Relaxed crystal structures

Cu2CoSiS4 (I-42m), relaxed in PBE:
{"group": "I-42m", "cell": {"a": 5.204, "c": 10.494}, "sites": [["Co", "2a", 0, 0, 0], ["Si", "2b", 0, 0, 0.5], ["Cu", "4d", 0, 0.5, 0.25], ["S", "8i", 0.2587, 0.2587, 0.1206]]}

Cu2BeBS4 (I-4), relaxed in PBE:
{"group": "I-4", "cell": {"a": 5.073, "c": 9.465}, "sites": [["Cu", "2a", 0, 0, 0], ["Cu", "2c", 0, 0.5, 0.25], ["B", "2b", 0, 0, 0.5], ["Be", "2d", 0, 0.5, 0.75], ["S", "8g", 0.2926, 0.2671, 0.1193]]}

CuZnBeBS4 (I-4), no spin, relaxed in PBE:
{"group": "I-4", "cell": {"a": 5.102, "c": 9.624}, "sites": [["Cu", "2a", 0, 0, 0], ["Zn", "2c", 0, 0.5, 0.25], ["B", "2b", 0, 0, 0.5], ["Be", "2d", 0, 0.5, 0.75], ["S", "8g", 0.2977, 0.2622, 0.1174]]}

Cu3Be2B2S7 (C2), relaxed in PBE:
{"group": "C2", "cell": {"a": 10.743, "b": 5.111, "c": 7.721, "beta": 101.1}, "sites": [["Cu", "2a", 0, 0, 0], ["Cu", "4c", 0.1401, -0.0007, 0.4268], ["Be", "4c", 0.2146, 0.5045, 0.1379], ["B", "4c", 0.9287, 0.4895, 0.2874], ["S", "4c", 0.0649, 0.2965, 0.2179], ["S", "4c", 0.2964, 0.7642, 0.3363], ["S", "2b", 0, 0.6999, 0.5], ["S", "4c", 0.8534, 0.7263, 0.0934]]}

Cu3Be2B2S7 (C2), no spin, relaxed in PBE:
{"group": "C2", "cell": {"a": 10.735, "b": 5.112, "c": 7.723, "beta": 101.1}, "sites": [["Cu", "2a", 0, 0, 0], ["Cu", "4c", 0.1402, -0.0007, 0.4268], ["Be", "4c", 0.2147, 0.5043, 0.1379], ["B", "4c", 0.9288, 0.4894, 0.2874], ["S", "4c", 0.065, 0.2963, 0.2181], ["S", "4c", 0.2964, 0.7642, 0.3364], ["S", "2b", 0, 0.7002, 0.5], ["S", "4c", 0.8536, 0.7262, 0.0933]]}

Cu2Be3S5 (I-4m2), relaxed in PBE:
{"group": "I-4m2", "cell": {"a": 3.481, "c": 25.932}, "sites": [["Be", "2a", 0, 0, 0], ["Be", "4e", 0, 0, 0.5935], ["Cu", "4e", 0, 0, 0.1951], ["S", "4f", 0, 0.5, 0.0466], ["S", "4f", 0, 0.5, 0.6394], ["S", "2c", 0, 0.5, 0.25]]}

Cu4Be3B3S10 (C2), relaxed in PBE:
{"group": "C2", "cell": {"a": 4.944, "b": 23.411, "c": 5.087, "beta": 90.04}, "sites": [["Be", "2a", 0, 0.002, 0], ["Be", "2b", 0, 0.5, 0.5], ["Cu", "2b", 0, 0.1008, 0.5], ["B", "2a", 0, 0.6003, 0], ["Cu", "2b", 0, 0.7022, 0.5], ["Be", "2a", 0, 0.2013, 0], ["Cu", "2a", 0, 0.8024, 0], ["B", "2b", 0, 0.3043, 0.5], ["Cu", "2a", 0, 0.4029, 0], ["B", "2b", 0, 0.9007, 0.5], ["S", "4c", 0.2817, 0.0501, 0.2241], ["S", "4c", 0.2683, 0.1483, 0.7914], ["S", "4c", 0.2026, 0.256, 0.2652], ["S", "4c", 0.2519, 0.3531, 0.7048], ["S", "4c", 0.2857, 0.4509, 0.2744]]}

Cu4Be3B3S10 (C2), relaxed in PBE:
{"group": "C2", "cell": {"a": 10.784, "b": 4.935, "c": 11.1, "beta": 91.23}, "sites": [["Be", "2a", 0, 0, 0], ["B", "4c", 0.2048, 0.4739, 0.0935], ["Cu", "4c", 0.9022, 0.4816, 0.1993], ["Cu", "4c", 0.1092, -0.0269, 0.2991], ["Be", "4c", 0.8015, -0.0264, 0.4011], ["B", "2b", 0, 0.4874, 0.5], ["S", "4c", 0.8426, 0.7419, 0.039], ["S", "4c", 0.0681, 0.2485, 0.136], ["S", "4c", 0.2562, 0.6701, 0.2358], ["S", "4c", 0.9499, 0.7135, 0.3667], ["S", "4c", 0.1445, 0.2584, 0.4624]]}

Cu3B4S8 (P-4), relaxed in PBE:
{"group": "P-4", "cell": {"a": 5.034, "c": 8.784}, "sites": [["Cu", "1d", 0.5, 0.5, 0.5], ["Cu", "2g", 0, 0.5, 0.2362], ["B", "1b", 0, 0, 0.5], ["B", "1c", 0.5, 0.5, 0], ["B", "2g", 0, 0.5, 0.7578], ["S", "4h", 0.3006, 0.2387, 0.1156], ["S", "4h", 0.802, 0.7513, 0.6282]]}
